Relaxed structures: F-43m CdSe(111)A on R-3m RbHoSe2(0001)

4 cells of CdSe(111)A on 4 of RbHoSe2(0001), with [1-10] along [1-210]; the film is strained by −3.4% and −3.4% in the plane and +3.0% along its normal. The learned potential PET-MAD placed the film on the substrate, for up to three pairs of terminations. DFT then relaxed up to 6 Å on each side of the interface, with the rest of the substrate held and the rest of the film rigid, and the same atoms of each slab alone.

The interface (28 Cd, 12 Ho, 12 Rb and 52 Se atoms), relaxed in r2SCAN+rVV10:
104
Lattice="-8.3524 0 0 4.1762 -7.2334 0 0 0 64" pbc="T T F"
Rb -2.105 -3.631 7.617
Rb -4.193 -0.014 7.617
Se -4.188 -4.83 9.739
Se 0.01 -4.817 9.733
Se -6.276 -1.213 9.739
Se -2.079 -1.201 9.733
Ho -2.108 -6.039 11.308
Ho 2.1 -6.023 11.299
Ho -4.196 -2.423 11.308
Ho 0.012 -2.407 11.299
Se -2.088 -3.617 12.882
Se 2.088 -3.617 12.882
Se -4.176 0 12.882
Se 0 0 12.882
Rb -4.176 -4.822 15.28
Rb 0 -4.822 15.28
Rb -6.264 -1.206 15.28
Rb -2.088 -1.206 15.28
Se -2.088 -6.028 17.677
Se 2.088 -6.028 17.677
Se -4.176 -2.411 17.677
Se 0 -2.411 17.677
Ho -2.088 -3.617 19.229
Ho 2.088 -3.617 19.229
Ho -4.176 0 19.229
Ho 0 0 19.229
Se -4.176 -4.822 20.781
Se 0 -4.822 20.781
Se -6.264 -1.206 20.781
Se -2.088 -1.206 20.781
Rb -2.088 -6.028 23.178
Rb 2.088 -6.028 23.178
Rb -4.176 -2.411 23.178
Rb 0 -2.411 23.178
Se 0.076 -7.194 25.634
Se 4.147 -7.217 25.59
Se -2.063 -3.582 25.601
Se 2.088 -3.638 25.573
Ho -4.165 -4.796 27.12
Ho -6.261 -1.204 27.097
Ho 0.004 -4.763 27.173
Ho -2.044 -1.215 27.208
Se -2.126 -6.019 28.548
Se -4.192 -2.428 28.626
Se 0.078 -2.367 28.698
Se 2.149 -5.972 28.945
Rb -2.043 -3.683 30.732
Rb -4.529 -0.079 30.756
Cd 2.523 -5.627 31.637
Se 0.306 -4.79 32.929
Cd 0.311 -2.241 32.919
Se -1.991 -1.004 33.025
Se -3.759 -5.01 33.15
Cd -4.236 -2.528 33.355
Se -6.061 -0.752 33.458
Cd 0.217 -4.804 35.558
Cd -1.938 -1.162 35.691
Cd -3.978 -4.848 35.791
Cd -6.081 -1.144 36.063
Se -1.851 -3.592 36.714
Se -4.077 -7.219 36.839
Se 0.242 -7.126 36.806
Se -6.083 -3.635 36.785
Cd -3.976 -7.172 39.421
Cd 0.2 -7.172 39.421
Cd -6.064 -3.555 39.421
Cd -1.888 -3.555 39.421
Se -1.888 -5.966 40.423
Se 2.288 -5.966 40.423
Se -3.976 -2.35 40.423
Se 0.2 -2.35 40.423
Cd -1.888 -5.966 43.056
Cd 2.288 -5.966 43.056
Cd -3.976 -2.349 43.056
Cd 0.2 -2.349 43.056
Se -3.976 -4.761 44.058
Se 0.2 -4.761 44.058
Se -6.064 -1.144 44.058
Se -1.888 -1.144 44.058
Cd -3.976 -4.761 46.691
Cd 0.2 -4.761 46.691
Cd -6.065 -1.144 46.691
Cd -1.888 -1.144 46.691
Se -3.976 -7.172 47.693
Se 0.2 -7.172 47.693
Se -6.064 -3.555 47.693
Se -1.888 -3.555 47.693
Cd -3.976 -7.172 50.326
Cd 0.2 -7.172 50.326
Cd -6.064 -3.555 50.326
Cd -1.888 -3.555 50.326
Se -1.891 -5.963 51.288
Se 2.291 -5.964 51.29
Se -3.976 -2.353 51.282
Se 0.198 -2.351 51.413
Cd -2.033 -5.867 53.903
Cd 2.461 -5.881 53.91
Cd -3.983 -2.515 53.896
Cd 0.169 -2.367 54.083
Se 0.217 -4.833 54.998
Se -6.036 -1.117 54.971
Se -1.949 -1.104 55
Se -3.964 -4.744 55.173
Cd 0.167 -7.19 56.069

The strained slab of F-43m CdSe(111)A alone (28 Cd and 28 Se atoms), relaxed in r2SCAN+rVV10:
56
Lattice="-8.3524 0 0 4.1762 -7.2334 0 0 0 38.4" pbc="T T F"
Cd 2.336 -5.698 7.689
Cd -4.12 -2.422 7.69
Cd 0.417 -2.4 7.69
Se -3.614 -4.902 7.757
Se -0.054 -4.878 7.752
Se -1.852 -1.094 7.782
Se -6.023 -0.758 7.76
Cd -3.908 -4.74 10.394
Cd 0.203 -4.738 10.391
Cd -6.027 -1.073 10.397
Cd -1.853 -1.102 10.444
Se -3.939 -7.136 11.442
Se 0.239 -7.133 11.443
Se -6.026 -3.522 11.382
Se -1.85 -3.513 11.442
Cd -3.943 -7.142 14.059
Cd 0.233 -7.142 14.059
Cd -6.031 -3.525 14.059
Cd -1.855 -3.525 14.059
Se -1.855 -5.937 15.061
Se 2.321 -5.937 15.061
Se -3.943 -2.32 15.061
Se 0.233 -2.32 15.061
Cd -1.855 -5.937 17.694
Cd 2.321 -5.937 17.694
Cd -3.943 -2.32 17.694
Cd 0.233 -2.32 17.694
Se -3.943 -4.731 18.695
Se 0.233 -4.731 18.695
Se -6.031 -1.115 18.695
Se -1.855 -1.115 18.695
Cd -3.943 -4.731 21.328
Cd 0.233 -4.731 21.328
Cd -6.031 -1.114 21.328
Cd -1.855 -1.114 21.328
Se -3.943 -7.142 22.33
Se 0.233 -7.142 22.33
Se -6.031 -3.526 22.33
Se -1.855 -3.526 22.33
Cd -3.943 -7.142 24.963
Cd 0.233 -7.142 24.963
Cd -6.031 -3.525 24.963
Cd -1.855 -3.525 24.963
Se -1.858 -5.933 25.925
Se 2.324 -5.935 25.928
Se -3.943 -2.323 25.92
Se 0.231 -2.322 26.05
Cd 2.494 -5.852 28.547
Cd -2 -5.838 28.541
Cd -3.95 -2.486 28.534
Cd 0.202 -2.337 28.721
Se 0.251 -4.804 29.636
Se -6.002 -1.087 29.608
Se -1.916 -1.075 29.637
Se -3.93 -4.715 29.811
Cd 0.2 -7.161 30.706

The interface (28 Cd, 12 Ho, 12 Rb and 52 Se atoms), relaxed in r2SCAN+rVV10:
104
Lattice="-8.3524 0 0 4.1762 -7.2334 0 0 0 64.8" pbc="T T F"
Rb -2.105 -3.631 6.846
Rb -4.193 -0.014 6.846
Se -4.188 -4.83 8.968
Se 0.01 -4.817 8.963
Se -6.276 -1.213 8.968
Se -2.079 -1.201 8.963
Ho -2.108 -6.039 10.537
Ho 2.1 -6.023 10.528
Ho -4.196 -2.423 10.537
Ho 0.012 -2.407 10.528
Se -2.088 -3.617 12.111
Se 2.088 -3.617 12.111
Se -4.176 0 12.111
Se 0 0 12.111
Rb -4.176 -4.822 14.509
Rb 0 -4.822 14.509
Rb -6.264 -1.206 14.509
Rb -2.088 -1.206 14.509
Se -2.088 -6.028 16.906
Se 2.088 -6.028 16.906
Se -4.176 -2.411 16.906
Se 0 -2.411 16.906
Ho -2.088 -3.617 18.458
Ho 2.088 -3.617 18.458
Ho -4.176 0 18.458
Ho 0 0 18.458
Se -4.176 -4.822 20.01
Se 0 -4.822 20.01
Se -6.264 -1.206 20.01
Se -2.088 -1.206 20.01
Rb -2.088 -6.028 22.407
Rb 2.088 -6.028 22.407
Rb -4.176 -2.411 22.407
Rb 0 -2.411 22.407
Se -4.178 -7.229 24.789
Se -2.102 -3.625 24.798
Se 2.085 -3.615 24.791
Se -4.19 -0.004 24.797
Ho -4.208 -4.833 26.371
Ho 0.004 -4.813 26.361
Ho -6.294 -1.214 26.368
Ho -2.083 -1.197 26.355
Se -2.113 -6.026 27.891
Se 2.075 -6.028 27.894
Se -4.197 -2.413 27.875
Se -0.009 -2.406 27.888
Rb -2.116 -3.588 30.094
Rb -4.222 -0.029 30.084
Se -3.791 -2.119 32.777
Cd -4.482 -3.8 34.607
Cd -2.638 -0.735 34.614
Se 3.323 -6.245 35.691
Cd -7.023 -0.305 35.693
Cd -0.477 -4.108 35.841
Se -0.45 -6.642 36.016
Se -6.634 -2.832 36.015
Se -2.607 -2.845 36.266
Cd 3.571 -6.438 38.541
Cd -0.569 -6.464 38.682
Cd 1.524 -2.84 38.684
Cd -2.671 -2.835 38.828
Se -2.663 -5.249 39.683
Se 1.513 -5.249 39.683
Se -4.751 -1.633 39.683
Se -0.575 -1.633 39.683
Cd -2.663 -5.249 42.316
Cd 1.513 -5.249 42.316
Cd -4.751 -1.632 42.316
Cd -0.575 -1.632 42.316
Se -4.751 -4.044 43.318
Se -0.575 -4.044 43.318
Se -6.839 -0.427 43.318
Se -2.663 -0.427 43.318
Cd -4.751 -4.043 45.95
Cd -0.575 -4.043 45.95
Cd -6.839 -0.427 45.95
Cd -2.663 -0.427 45.95
Se -0.575 -6.455 46.952
Se 3.601 -6.455 46.952
Se -2.663 -2.838 46.952
Se 1.513 -2.838 46.952
Cd -0.575 -6.455 49.585
Cd 3.601 -6.455 49.585
Cd -2.663 -2.838 49.585
Cd 1.513 -2.838 49.585
Se -2.663 -5.249 50.587
Se 1.513 -5.249 50.587
Se -4.751 -1.633 50.587
Se -0.575 -1.633 50.587
Cd -2.665 -5.255 53.215
Cd 1.513 -5.242 53.219
Cd -4.767 -1.619 53.215
Cd -0.567 -1.621 53.215
Se -4.738 -4.028 54.234
Se -0.591 -4.03 54.234
Se -6.844 -0.42 54.188
Se -2.666 -0.438 54.231
Cd 1.507 -7.215 56.817
Cd -5.132 -4.25 56.823
Cd -0.2 -4.25 56.823
Cd -6.844 -0.414 56.828
Se -0.634 -6.476 58.002
Se 3.649 -6.479 58
Se 1.509 -2.763 58.001

The strained slab of F-43m CdSe(111)A alone (28 Cd and 28 Se atoms), relaxed in r2SCAN+rVV10:
56
Lattice="-8.3524 0 0 4.1762 -7.2334 0 0 0 38.4" pbc="T T F"
Se 1.47 -5.253 6.78
Cd -4.997 -4.152 8.402
Cd -0.424 -4.153 8.377
Cd -2.713 -0.202 8.396
Se -2.708 -2.835 9.101
Cd -6.888 -0.415 9.544
Se -0.554 -6.403 9.796
Se 3.48 -6.409 9.802
Se 1.456 -2.908 9.79
Cd -2.709 -2.844 12.03
Cd -0.615 -6.457 12.386
Cd 3.553 -6.457 12.391
Cd 1.468 -2.849 12.382
Se -2.709 -5.253 13.3
Se 1.467 -5.253 13.3
Se -4.797 -1.637 13.3
Se -0.621 -1.637 13.3
Cd -2.709 -5.253 15.934
Cd 1.467 -5.253 15.934
Cd -4.797 -1.636 15.934
Cd -0.621 -1.636 15.934
Se -4.797 -4.048 16.935
Se -0.621 -4.048 16.935
Se -6.885 -0.431 16.935
Se -2.709 -0.431 16.935
Cd -4.797 -4.048 19.568
Cd -0.621 -4.048 19.568
Cd -6.885 -0.431 19.568
Cd -2.709 -0.431 19.568
Se -0.621 -6.459 20.57
Se 3.555 -6.459 20.57
Se -2.709 -2.842 20.57
Se 1.467 -2.842 20.57
Cd -0.621 -6.459 23.203
Cd 3.555 -6.459 23.203
Cd -2.709 -2.842 23.203
Cd 1.467 -2.842 23.203
Se -2.709 -5.253 24.205
Se 1.467 -5.253 24.205
Se -4.797 -1.637 24.205
Se -0.621 -1.637 24.205
Cd -2.711 -5.259 26.833
Cd 1.467 -5.247 26.837
Cd -4.813 -1.623 26.832
Cd -0.613 -1.625 26.832
Se -6.89 -0.424 27.805
Se -2.712 -0.442 27.849
Se -4.784 -4.032 27.852
Se -0.637 -4.034 27.851
Cd 1.461 -7.219 30.435
Cd -5.177 -4.254 30.441
Cd -0.246 -4.255 30.441
Cd -6.89 -0.418 30.445
Se -0.68 -6.48 31.62
Se 3.603 -6.483 31.618
Se 1.464 -2.767 31.619
